Relaxed structures: Y3AlN

In Y3AlN, a fraction x of the Y atoms was replaced by Lu. Every composition used one cell of 10 atoms with 6 of these sites, and the atoms and the lattice relaxed.

Y3AlN (Pm-3m), relaxed in LDA (VASP):
{"group": "Pm-3m", "cell": {"a": 4.687}, "sites": [["Al", "1a", 0, 0, 0], ["N", "1b", 0.5, 0.5, 0.5], ["Y", "3c", 0, 0.5, 0.5]]}

Y2LuAlN (P4/mmm), relaxed in r2SCAN (VASP):
{"group": "P4/mmm", "cell": {"a": 4.76, "c": 4.645}, "sites": [["Al", "1a", 0, 0, 0], ["Lu", "1c", 0.5, 0.5, 0], ["N", "1d", 0.5, 0.5, 0.5], ["Y", "2e", 0, 0.5, 0.5]]}

Y2LuAlN (P4/mmm), relaxed in PBEsol (GPAW):
{"group": "P4/mmm", "cell": {"a": 4.714, "c": 4.6}, "sites": [["Al", "1a", 0, 0, 0], ["Lu", "1c", 0.5, 0.5, 0], ["N", "1d", 0.5, 0.5, 0.5], ["Y", "2e", 0, 0.5, 0.5]]}

YLu2AlN (P4/mmm), relaxed in r2SCAN (VASP):
{"group": "P4/mmm", "cell": {"a": 4.637, "c": 4.743}, "sites": [["Al", "1a", 0, 0, 0], ["Lu", "2e", 0, 0.5, 0.5], ["N", "1d", 0.5, 0.5, 0.5], ["Y", "1c", 0.5, 0.5, 0]]}

YLu2AlN (P4/mmm), relaxed in PBEsol (GPAW):
{"group": "P4/mmm", "cell": {"a": 4.594, "c": 4.7}, "sites": [["Al", "1a", 0, 0, 0], ["Lu", "2e", 0, 0.5, 0.5], ["N", "1d", 0.5, 0.5, 0.5], ["Y", "1c", 0.5, 0.5, 0]]}

YLu2AlN (P4/mmm), relaxed in LDA (VASP):
{"group": "P4/mmm", "cell": {"a": 4.553, "c": 4.664}, "sites": [["Al", "1a", 0, 0, 0], ["Lu", "2e", 0, 0.5, 0.5], ["N", "1d", 0.5, 0.5, 0.5], ["Y", "1c", 0.5, 0.5, 0]]}

YLu5Al2N2 (I4/mmm), relaxed in PBEsol (GPAW):
{"group": "I4/mmm", "cell": {"a": 6.486, "c": 9.283}, "sites": [["Al", "4c", 0, 0.5, 0], ["Lu", "2a", 0, 0, 0], ["Lu", "8f", 0.25, 0.25, 0.25], ["N", "4e", 0, 0, 0.2451], ["Y", "2b", 0, 0, 0.5]]}

Lu3AlN (Pm-3m), relaxed in r2SCAN (VASP):
{"group": "Pm-3m", "cell": {"a": 4.62}, "sites": [["Al", "1a", 0, 0, 0], ["Lu", "3c", 0, 0.5, 0.5], ["N", "1b", 0.5, 0.5, 0.5]]}
